Relaxed point defects in ScNiC2 (P4/nmm)

Each is one defect in a periodic cell, named by the atoms that it adds and removes. Nearby atoms may have rearranged, and its site needn't be the most stable one. Unless it was free, the lattice is the bulk crystal's, which may come from another functional.

One C vacancy (C31Ni16Sc16), relaxed in r2SCAN:
63
Lattice="-6.6932 -6.6932 0 6.6932 -6.6932 0 0 6.6932 7.2573" pbc="T T T"
Ni 0.837 -10.872 0.008
Ni -0.835 -9.207 0.031
Ni 2.508 -9.207 0.031
Ni -2.514 -7.528 0.031
Ni 4.187 -7.528 0.031
Ni -4.179 -5.857 0.008
Ni 5.852 -5.857 0.008
Ni -2.514 -4.185 0.031
Ni 4.187 -4.185 0.031
Ni -0.835 -2.506 0.031
Ni 2.508 -2.506 0.031
Ni 0.837 -0.841 0.008
C -0.829 -10.885 1.24
C -4.191 -7.522 1.24
C -0.839 -7.532 1.182
C 2.512 -7.532 1.182
C -4.191 -4.191 1.24
C -0.839 -4.181 1.182
C 2.512 -4.181 1.182
C -0.829 -0.829 1.24
Sc 0.837 0.837 2.273
Sc 0.837 -9.213 2.505
Sc -2.52 -5.857 2.505
Sc 0.837 -5.857 2.485
Sc 4.193 -5.857 2.505
Sc -2.51 -2.51 2.513
Sc 0.837 -2.5 2.505
Sc 4.183 -2.51 2.513
C -0.829 -7.523 2.557
C 2.503 -7.523 2.557
C -4.202 -4.202 2.618
C -0.829 -4.19 2.557
C 2.503 -4.19 2.557
C 5.875 -4.202 2.618
C -0.818 -0.818 2.618
C 2.492 -0.818 2.618
C -2.522 -5.857 4.707
C 0.837 -5.857 4.7
C -5.857 -2.522 4.707
C -2.51 -2.51 4.72
C 0.837 -2.498 4.707
C 4.183 -2.51 4.72
C -2.498 0.837 4.707
Sc -0.829 -7.522 4.776
Sc -4.184 -4.184 4.829
Sc -0.829 -4.191 4.776
Sc 2.503 -4.191 4.776
Sc -4.191 -0.829 4.776
Sc -0.836 -0.836 4.829
Sc 2.51 -0.836 4.829
Sc -0.836 2.51 4.829
C 0.837 0.837 5.945
C 0.837 -5.857 6.076
C -2.51 -2.51 6.091
C 0.837 -2.527 6.08
C 4.183 -2.51 6.091
C -2.527 0.837 6.08
C 4.2 0.837 6.08
C 0.837 4.2 6.08
Ni 0.837 -0.815 7.188
Ni -0.815 0.837 7.188
Ni 2.488 0.837 7.188
Ni 0.837 2.488 7.188
